Relaxed structures from a DFT study of these cases:
- I in place of one Si atom in the top plane of the Co/Si-terminated CoSi(100) surface
- I in place of one Si atom 0.6 Å below the Co/Si-terminated CoSi(100) surface
- I in place of one Si atom 3.0 Å below the Co/Si-terminated CoSi(100) surface
- I in place of one Si atom 4.4 Å below the Co/Si-terminated CoSi(100) surface

They can include metastable forms, forms that only their symmetry keeps from distorting, and reference structures, such as a clean host or a free molecule. Many lattices were held, and may come from another functional. Learned potentials proposed many of the starting structures, and made any amorphous part.

A slab (40 Co, 1 I and 39 Si atoms), relaxed in rev-vdW-DF2 with the first 24 atoms held:
80
Lattice="8.833 0 0 0 8.833 0 0 0 23.3" pbc="T T F"
Co 3.776 1.568 5.5
Co 8.193 1.568 5.5
Co 3.776 5.985 5.5
Co 8.193 5.985 5.5
Si 2.903 3.722 5.555
Si 7.319 3.722 5.555
Si 2.903 8.139 5.555
Si 7.319 8.139 5.555
Si 1.514 1.514 6.374
Si 5.93 1.514 6.374
Co 0.64 3.776 6.428
Co 5.056 3.776 6.428
Si 1.514 5.93 6.374
Si 5.93 5.93 6.374
Co 0.64 8.193 6.428
Co 5.056 8.193 6.428
Co 2.848 2.848 7.708
Co 7.265 2.848 7.708
Co 2.848 7.265 7.708
Co 7.265 7.265 7.708
Si 3.722 0.695 7.763
Si 8.139 0.695 7.763
Si 3.722 5.111 7.763
Si 8.139 5.111 7.763
Co 1.575 0.633 8.633
Co 5.996 0.632 8.632
Si 0.688 2.894 8.57
Si 5.106 2.893 8.565
Co 1.573 5.044 8.633
Co 5.995 5.046 8.632
Si 0.687 7.308 8.565
Si 5.106 7.309 8.564
Co 3.781 1.555 9.916
Co 8.195 1.559 9.924
Co 3.777 5.969 9.916
Co 8.193 5.969 9.921
Si 2.9 3.709 9.973
Si 7.326 3.71 9.981
Si 2.901 8.124 9.967
Si 7.321 8.128 9.976
Si 1.509 1.5 10.792
Si 5.937 1.506 10.786
Co 5.058 3.764 10.826
Si 1.506 5.909 10.788
Si 5.927 5.924 10.779
Co 0.638 8.17 10.83
Co 5.058 8.18 10.825
Co 0.642 3.75 10.865
Co 2.83 2.839 12.116
Co 7.263 2.836 12.139
Co 2.83 7.248 12.106
Co 7.254 7.248 12.119
Si 3.715 0.674 12.175
Si 8.165 0.686 12.208
Si 3.713 5.089 12.196
Si 8.141 5.081 12.194
Co 1.567 0.643 12.993
Co 6.02 0.641 12.998
Si 5.116 2.908 12.979
Co 1.562 5.068 13.027
Co 5.975 5.084 13.002
Si 0.695 7.326 13.008
Si 5.089 7.325 12.989
Si 0.75 2.854 13.106
Co 3.775 1.608 14.23
Co 8.095 1.576 14.348
Co 3.697 6.011 14.303
Co 8.136 5.982 14.301
Si 2.862 3.721 14.525
Si 7.283 3.772 14.498
Si 7.272 8.115 14.501
Si 2.868 8.219 14.498
Co 5.077 3.816 15.095
Co 0.623 8.197 15.132
Co 5.074 8.223 15.095
Si 5.852 1.605 15.157
Co 0.639 3.844 15.174
Si 1.465 6.03 15.184
Si 5.863 6.017 15.161
I 0.532 1.642 16.561

A slab (40 Co, 1 I and 39 Si atoms), relaxed in rev-vdW-DF2 with the first 24 atoms held:
80
Lattice="8.833 0 0 0 8.833 0 0 0 23.3" pbc="T T F"
Co 3.776 1.568 5.5
Co 8.193 1.568 5.5
Co 3.776 5.985 5.5
Co 8.193 5.985 5.5
Si 2.903 3.722 5.555
Si 7.319 3.722 5.555
Si 2.903 8.139 5.555
Si 7.319 8.139 5.555
Si 1.514 1.514 6.374
Si 5.93 1.514 6.374
Co 0.64 3.776 6.428
Co 5.056 3.776 6.428
Si 1.514 5.93 6.374
Si 5.93 5.93 6.374
Co 0.64 8.193 6.428
Co 5.056 8.193 6.428
Co 2.848 2.848 7.708
Co 7.265 2.848 7.708
Co 2.848 7.265 7.708
Co 7.265 7.265 7.708
Si 3.722 0.695 7.763
Si 8.139 0.695 7.763
Si 3.722 5.111 7.763
Si 8.139 5.111 7.763
Co 1.578 0.632 8.63
Co 5.992 0.631 8.635
Si 0.689 2.896 8.567
Si 5.107 2.896 8.566
Co 1.577 5.049 8.63
Co 5.992 5.047 8.634
Si 0.686 7.307 8.563
Si 5.104 7.306 8.566
Co 3.788 1.556 9.914
Co 8.191 1.561 9.916
Co 3.786 5.965 9.93
Co 8.191 5.967 9.92
Si 2.909 3.715 9.972
Si 7.317 3.708 9.986
Si 2.906 8.123 9.968
Si 7.316 8.124 9.97
Si 1.509 1.506 10.778
Si 5.931 1.51 10.795
Co 0.641 3.757 10.842
Co 5.063 3.762 10.841
Si 1.515 5.917 10.785
Si 5.926 5.911 10.801
Co 0.636 8.179 10.811
Co 5.057 8.173 10.833
Co 2.834 2.829 12.091
Co 7.243 2.84 12.146
Co 2.847 7.252 12.109
Co 7.253 7.259 12.119
Si 3.727 0.676 12.181
Si 8.149 0.695 12.178
Si 8.135 5.082 12.19
Si 3.705 5.044 12.26
Co 1.581 0.626 12.987
Co 6.002 0.644 13.008
Si 5.048 2.921 13.038
Co 1.554 5.085 12.986
Co 5.999 5.051 13.038
Si 0.677 7.315 12.958
Si 5.106 7.307 12.996
Si 0.764 2.927 13.055
Co 3.719 1.495 14.294
Co 8.161 1.566 14.298
Co 3.747 6.031 14.312
Co 8.145 5.985 14.301
Si 7.322 8.162 14.518
Si 7.353 3.736 14.585
Si 2.899 8.153 14.558
Si 1.503 1.552 15.113
Si 5.892 1.607 15.136
Co 5.121 3.804 15.148
Si 1.478 6.046 15.06
Si 5.944 6.047 15.149
Co 0.672 8.203 15.09
Co 5.116 8.228 15.103
Co 0.742 3.764 15.159
I 3.056 4.252 16.643

A slab (40 Co, 1 I and 39 Si atoms), relaxed in rev-vdW-DF2 with the first 24 atoms held:
80
Lattice="8.833 0 0 0 8.833 0 0 0 23.3" pbc="T T F"
Co 3.776 1.568 5.5
Co 8.193 1.568 5.5
Co 3.776 5.985 5.5
Co 8.193 5.985 5.5
Si 2.903 3.722 5.555
Si 7.319 3.722 5.555
Si 2.903 8.139 5.555
Si 7.319 8.139 5.555
Si 1.514 1.514 6.374
Si 5.93 1.514 6.374
Co 0.64 3.776 6.428
Co 5.056 3.776 6.428
Si 1.514 5.93 6.374
Si 5.93 5.93 6.374
Co 0.64 8.193 6.428
Co 5.056 8.193 6.428
Co 2.848 2.848 7.708
Co 7.265 2.848 7.708
Co 2.848 7.265 7.708
Co 7.265 7.265 7.708
Si 3.722 0.695 7.763
Si 8.139 0.695 7.763
Si 3.722 5.111 7.763
Si 8.139 5.111 7.763
Co 1.576 0.646 8.645
Co 5.992 0.635 8.624
Si 0.685 2.905 8.56
Si 5.1 2.895 8.569
Co 5.991 5.041 8.639
Co 1.576 5.05 8.638
Si 0.683 7.314 8.564
Si 5.111 7.299 8.56
Co 3.771 1.56 9.926
Co 8.177 1.567 9.908
Co 3.79 5.949 9.926
Co 8.201 5.974 9.928
Si 2.89 8.069 9.913
Si 2.904 3.72 9.991
Si 7.318 3.727 9.987
Si 7.336 8.125 9.972
Si 5.997 1.534 10.748
Si 1.43 1.571 10.783
Co 0.628 3.783 10.844
Si 1.503 5.921 10.797
Si 5.946 5.918 10.797
Co 5.11 8.138 10.793
Co 0.653 8.202 10.847
Co 5.061 3.756 10.876
Co 2.82 7.199 12.114
Co 7.287 7.273 12.135
Si 8.138 0.694 12.216
Co 2.806 2.923 12.179
Co 7.259 2.856 12.158
Si 3.739 5.109 12.249
Si 8.162 5.117 12.226
I 3.698 0.661 12.345
Co 1.446 0.711 13.107
Co 6.048 0.682 13.083
Si 0.66 2.954 13.066
Si 5.162 3.007 13.118
Co 1.573 5.097 13.079
Co 6.028 5.097 13.056
Si 5.207 7.238 13.07
Si 0.708 7.34 13.069
Co 8.126 1.615 14.377
Co 8.147 6.02 14.354
Co 3.723 6.054 14.381
Co 3.716 1.68 14.53
Si 7.313 3.788 14.621
Si 7.304 8.177 14.602
Si 2.884 3.838 14.675
Si 2.853 8.174 15.046
Co 5.087 8.253 15.122
Co 0.671 3.816 15.194
Co 5.107 3.859 15.206
Co 0.646 8.226 15.211
Si 1.42 1.608 15.303
Si 5.911 1.643 15.278
Si 1.448 6.024 15.252
Si 5.903 6.044 15.252

A slab (40 Co, 1 I and 39 Si atoms), relaxed in rev-vdW-DF2 with the first 24 atoms held:
80
Lattice="8.833 0 0 0 8.833 0 0 0 23.3" pbc="T T F"
Co 3.776 1.568 5.5
Co 8.193 1.568 5.5
Co 3.776 5.985 5.5
Co 8.193 5.985 5.5
Si 2.903 3.722 5.555
Si 7.319 3.722 5.555
Si 2.903 8.139 5.555
Si 7.319 8.139 5.555
Si 1.514 1.514 6.374
Si 5.93 1.514 6.374
Co 0.64 3.776 6.428
Co 5.056 3.776 6.428
Si 1.514 5.93 6.374
Si 5.93 5.93 6.374
Co 0.64 8.193 6.428
Co 5.056 8.193 6.428
Co 2.848 2.848 7.708
Co 7.265 2.848 7.708
Co 2.848 7.265 7.708
Co 7.265 7.265 7.708
Si 3.722 0.695 7.763
Si 8.139 0.695 7.763
Si 3.722 5.111 7.763
Si 8.139 5.111 7.763
Si 5.063 2.935 8.498
Co 5.991 0.59 8.594
Si 0.701 2.894 8.572
Co 1.582 5.045 8.648
Si 0.701 7.304 8.566
Si 5.094 7.279 8.559
Co 1.574 0.626 8.65
Co 5.997 5.048 8.663
Co 3.713 1.55 9.919
Co 8.242 1.561 9.938
Co 3.777 5.961 9.945
Si 7.379 8.033 9.948
Si 2.897 3.719 10.011
Si 7.416 3.796 9.985
Co 8.244 5.957 9.953
Si 2.877 8.101 10.001
I 5.94 1.506 10.846
Si 1.539 5.921 10.832
Si 5.952 5.92 10.834
Si 1.518 1.506 10.852
Co 0.68 3.762 10.89
Co 5.056 3.805 10.87
Co 5.022 8.103 10.867
Co 0.648 8.189 10.88
Co 2.877 2.829 12.187
Co 2.845 7.25 12.188
Co 7.278 7.276 12.165
Si 3.658 0.614 12.335
Co 7.343 2.92 12.27
Si 3.742 5.103 12.26
Si 8.179 5.117 12.272
Si 8.231 0.647 12.373
Co 1.573 0.664 13.13
Co 5.998 0.655 13.142
Si 0.737 2.916 13.096
Co 1.604 5.079 13.085
Co 6.01 5.1 13.09
Si 0.718 7.311 13.079
Si 5.13 7.311 13.084
Si 5.103 2.99 13.176
Co 3.755 1.585 14.408
Co 8.172 1.592 14.444
Co 3.748 5.999 14.39
Co 8.165 6.009 14.391
Si 2.921 3.762 14.64
Si 7.339 3.771 14.643
Si 2.909 8.161 14.657
Si 7.329 8.172 14.666
Co 0.712 3.813 15.201
Co 0.702 8.214 15.197
Co 5.113 8.224 15.194
Si 1.5 1.608 15.29
Si 5.912 1.613 15.299
Co 5.127 3.837 15.253
Si 1.494 6.02 15.257
Si 5.913 6.036 15.267
